Relaxed structures from a DFT study of the Σ37 (750)[001] symmetric tilt grain boundary in bcc Mo

They can include metastable forms and reference structures, such as a clean host or a free molecule. Learned potentials proposed many of the starting structures, and made any amorphous part.

One form of the boundary (Mo74), relaxed in r2SCAN:
74
Lattice="3.1508 0 0 1.5754 13.552 0 0 0 27.4488" pbc="T T T"
Mo 1.194 9.908 0.004
Mo 2.716 12.096 0.401
Mo 2.685 0.719 0.734
Mo 1.134 2.952 1.083
Mo 2.808 5.144 1.523
Mo 1.282 7.298 1.833
Mo 2.836 9.546 2.138
Mo 4.233 11.762 2.678
Mo 1.006 0.333 2.959
Mo 2.601 2.574 3.16
Mo 1.349 4.845 3.873
Mo 3.02 6.98 4.085
Mo 1.411 9.213 4.188
Mo 2.37 0.17 5.225
Mo 0.8 2.404 5.231
Mo 2.378 11.534 5.21
Mo 3.303 9.203 6.277
Mo 1.691 6.972 6.367
Mo 3.358 4.829 6.562
Mo 2.134 2.552 7.306
Mo 0.578 0.313 7.493
Mo 3.648 11.744 7.77
Mo 1.883 9.522 8.327
Mo 3.437 7.274 8.62
Mo 1.914 5.124 8.928
Mo 0.446 2.931 9.376
Mo 2.045 0.695 9.724
Mo 2.011 12.075 10.053
Mo 3.529 9.886 10.453
Mo 1.929 7.666 10.81
Mo 3.518 5.479 11.169
Mo 1.981 3.289 11.547
Mo 0.434 1.085 11.906
Mo 3.584 12.444 12.275
Mo 1.979 10.242 12.635
Mo 3.518 8.05 13.01
Mo 1.931 5.862 13.371
Mo 3.532 3.644 13.729
Mo 2.01 1.456 14.126
Mo 2.041 12.833 14.458
Mo 3.592 10.6 14.808
Mo 1.918 8.408 15.248
Mo 3.444 6.254 15.558
Mo 1.89 4.006 15.862
Mo 0.493 1.79 16.402
Mo 3.72 13.219 16.684
Mo 2.125 10.978 16.885
Mo 3.377 8.707 17.597
Mo 1.706 6.572 17.81
Mo 3.316 4.339 17.912
Mo 2.348 2.018 18.935
Mo 2.356 13.382 18.949
Mo 3.926 11.148 18.956
Mo 1.423 4.349 20.001
Mo 3.035 6.58 20.091
Mo 1.368 8.723 20.287
Mo 2.592 11 21.03
Mo 4.148 13.239 21.218
Mo 1.078 1.808 21.495
Mo 2.843 4.03 22.051
Mo 1.289 6.278 22.345
Mo 2.813 8.428 22.652
Mo 4.281 10.621 23.101
Mo 2.681 12.857 23.448
Mo 2.715 1.477 23.777
Mo 1.197 3.666 24.178
Mo 2.797 5.886 24.535
Mo 1.208 8.073 24.893
Mo 2.745 10.263 25.271
Mo 4.292 12.467 25.63
Mo 1.142 1.108 25.999
Mo 2.747 3.31 26.359
Mo 1.209 5.502 26.734
Mo 2.795 7.69 27.096

One form of the boundary (Mo72), relaxed in r2SCAN:
72
Lattice="3.1508 0 0 1.5754 13.552 0 0 0 26.7257" pbc="T T T"
Mo 1.915 0.608 0.293
Mo 3.357 2.785 0.865
Mo 1.716 4.909 1.177
Mo 3.265 7.116 1.324
Mo 1.744 9.39 1.509
Mo 3.641 11.659 2.187
Mo 0.551 0.252 2.421
Mo 1.592 2.54 3.447
Mo 3.158 4.736 3.499
Mo 1.583 6.942 3.509
Mo 3.17 9.193 3.52
Mo 2.556 0.242 4.602
Mo 2.603 11.64 4.794
Mo 1.419 9.344 5.534
Mo 3.047 7.077 5.694
Mo 1.447 4.862 5.82
Mo 2.956 2.738 6.128
Mo 1.221 0.552 6.741
Mo 4.385 11.905 7.1
Mo 2.925 9.705 7.563
Mo 1.401 7.431 7.863
Mo 2.959 5.237 8.12
Mo 1.345 3.093 8.448
Mo 2.877 0.902 8.889
Mo 2.876 12.251 9.306
Mo 1.335 10.06 9.709
Mo 2.948 7.852 10.032
Mo 1.371 5.642 10.346
Mo 2.912 3.442 10.67
Mo 1.303 1.252 11.079
Mo 4.454 12.601 11.495
Mo 2.917 10.41 11.925
Mo 1.379 8.26 12.25
Mo 2.971 6.063 12.519
Mo 1.345 3.801 12.828
Mo 2.824 1.602 13.273
Mo 2.811 12.944 13.656
Mo 1.369 10.767 14.228
Mo 3.01 8.643 14.54
Mo 1.462 6.436 14.687
Mo 2.982 4.162 14.872
Mo 1.085 1.893 15.55
Mo 4.176 13.3 15.784
Mo 3.134 11.012 16.81
Mo 1.556 4.359 16.882
Mo 3.144 6.61 16.872
Mo 1.568 8.816 16.862
Mo 2.17 13.31 17.964
Mo 2.123 1.912 18.157
Mo 3.307 4.208 18.897
Mo 1.679 6.475 19.057
Mo 3.279 8.69 19.183
Mo 1.77 10.814 19.491
Mo 3.505 13 20.104
Mo 0.341 1.647 20.463
Mo 1.801 3.847 20.926
Mo 3.325 6.121 21.226
Mo 1.767 8.315 21.483
Mo 3.382 10.459 21.811
Mo 1.85 12.65 22.252
Mo 1.851 1.301 22.669
Mo 3.391 3.492 23.072
Mo 1.779 5.7 23.394
Mo 3.355 7.91 23.709
Mo 1.814 10.11 24.033
Mo 3.424 12.3 24.442
Mo 0.272 0.951 24.858
Mo 1.809 3.142 25.287
Mo 3.347 5.292 25.613
Mo 1.755 7.489 25.882
Mo 3.381 9.751 26.19
Mo 1.903 11.95 26.636

One form of the boundary (Mo72), relaxed in r2SCAN:
72
Lattice="3.1508 0 0 1.5754 13.552 0 0 0 26.7246" pbc="T T T"
Mo 2.877 12.278 0.306
Mo 2.878 0.929 0.723
Mo 1.343 3.119 1.157
Mo 2.956 5.267 1.483
Mo 1.399 7.462 1.747
Mo 2.923 9.73 2.051
Mo 4.393 11.929 2.506
Mo 1.229 0.583 2.878
Mo 2.949 2.763 3.469
Mo 1.44 4.887 3.778
Mo 3.042 7.098 3.915
Mo 1.412 9.368 4.089
Mo 2.636 11.649 4.794
Mo 2.581 0.246 5.011
Mo 1.573 2.54 6.092
Mo 3.15 4.736 6.099
Mo 1.575 6.941 6.1
Mo 3.149 9.192 6.101
Mo 0.574 0.246 7.192
Mo 3.67 11.648 7.404
Mo 1.738 9.364 8.114
Mo 3.259 7.095 8.285
Mo 1.709 4.883 8.42
Mo 3.351 2.759 8.73
Mo 1.923 0.578 9.326
Mo 1.91 11.925 9.694
Mo 3.379 9.726 10.149
Mo 1.752 7.457 10.453
Mo 3.345 5.262 10.716
Mo 1.807 3.115 11.043
Mo 0.273 0.924 11.479
Mo 3.424 12.273 11.895
Mo 1.814 10.083 12.301
Mo 3.354 7.879 12.624
Mo 1.779 5.668 12.938
Mo 3.39 3.465 13.262
Mo 1.849 1.274 13.668
Mo 1.848 12.623 14.085
Mo 3.383 10.433 14.52
Mo 1.77 8.285 14.845
Mo 3.328 6.09 15.109
Mo 1.804 3.822 15.414
Mo 0.333 1.623 15.868
Mo 3.497 12.969 16.24
Mo 1.777 10.789 16.831
Mo 3.286 8.665 17.14
Mo 1.684 6.454 17.277
Mo 3.314 4.184 17.451
Mo 2.09 1.903 18.157
Mo 2.145 13.306 18.373
Mo 1.577 4.36 19.463
Mo 3.151 6.611 19.463
Mo 1.576 8.816 19.461
Mo 3.153 11.012 19.455
Mo 4.152 13.306 20.554
Mo 1.056 1.904 20.766
Mo 2.988 4.188 21.476
Mo 1.467 6.457 21.648
Mo 3.017 8.669 21.782
Mo 1.375 10.793 22.092
Mo 2.803 12.974 22.688
Mo 2.817 1.627 23.057
Mo 1.348 3.826 23.512
Mo 2.974 6.095 23.816
Mo 1.381 8.29 24.078
Mo 2.919 10.437 24.405
Mo 4.453 12.628 24.841
Mo 1.302 1.279 25.258
Mo 2.912 3.469 25.663
Mo 1.372 5.673 25.986
Mo 2.947 7.884 26.301
Mo 1.336 10.087 26.624

The cleaved cell (Mo74), relaxed in r2SCAN:
74
Lattice="3.1508 0 0 1.5754 13.552 0 0 0 40.4488" pbc="T T F"
Mo 0.413 1.902 6.932
Mo 3.562 13.473 7.21
Mo 1.985 11.245 7.61
Mo 3.56 9.078 7.942
Mo 1.986 6.862 8.312
Mo 3.559 4.688 8.609
Mo 1.985 2.47 8.917
Mo 0.412 0.24 9.361
Mo 3.563 11.605 9.696
Mo 1.988 9.399 10.06
Mo 3.559 7.213 10.407
Mo 1.983 5.002 10.761
Mo 0.41 2.817 11.143
Mo 1.988 0.627 11.538
Mo 1.991 11.974 11.91
Mo 3.561 9.781 12.262
Mo 1.981 7.58 12.629
Mo 3.551 5.394 12.98
Mo 1.98 3.203 13.346
Mo 0.42 1.005 13.729
Mo 3.581 12.359 14.103
Mo 1.997 10.151 14.467
Mo 3.548 7.965 14.83
Mo 1.958 5.767 15.192
Mo 3.545 3.564 15.549
Mo 2 1.382 15.93
Mo 2.029 12.746 16.293
Mo 3.587 10.525 16.644
Mo 1.954 8.329 17.055
Mo 3.483 6.168 17.375
Mo 1.924 3.924 17.71
Mo 0.471 1.733 18.196
Mo 3.689 13.146 18.491
Mo 2.092 10.89 18.76
Mo 3.452 8.662 19.353
Mo 1.775 6.543 19.617
Mo 3.372 4.307 19.771
Mo 2.231 2.019 20.614
Mo 2.299 13.409 20.749
Mo 3.839 11.18 20.813
Mo 1.519 4.412 21.849
Mo 3.123 6.646 21.893
Mo 1.501 8.823 21.972
Mo 2.566 11.125 22.901
Mo 4.122 13.356 23.034
Mo 1.077 1.925 23.27
Mo 2.901 4.175 23.913
Mo 1.345 6.424 24.149
Mo 2.847 8.562 24.454
Mo 4.283 10.756 24.955
Mo 2.686 13.001 25.279
Mo 2.743 1.611 25.589
Mo 1.236 3.799 26.004
Mo 2.833 6.03 26.355
Mo 1.224 8.213 26.709
Mo 2.758 10.406 27.116
Mo 4.326 12.609 27.469
Mo 1.189 1.242 27.823
Mo 2.79 3.433 28.188
Mo 1.223 5.633 28.537
Mo 2.787 7.836 28.912
Mo 1.199 10.024 29.304
Mo 2.765 12.212 29.693
Mo 2.773 0.87 30.039
Mo 1.208 3.053 30.393
Mo 2.787 5.258 30.753
Mo 1.209 7.447 31.087
Mo 2.775 9.676 31.538
Mo 4.351 11.9 31.831
Mo 1.198 0.521 32.149
Mo 2.782 2.73 32.507
Mo 1.208 4.902 32.839
Mo 2.783 7.125 33.239
Mo 1.203 9.108 33.517
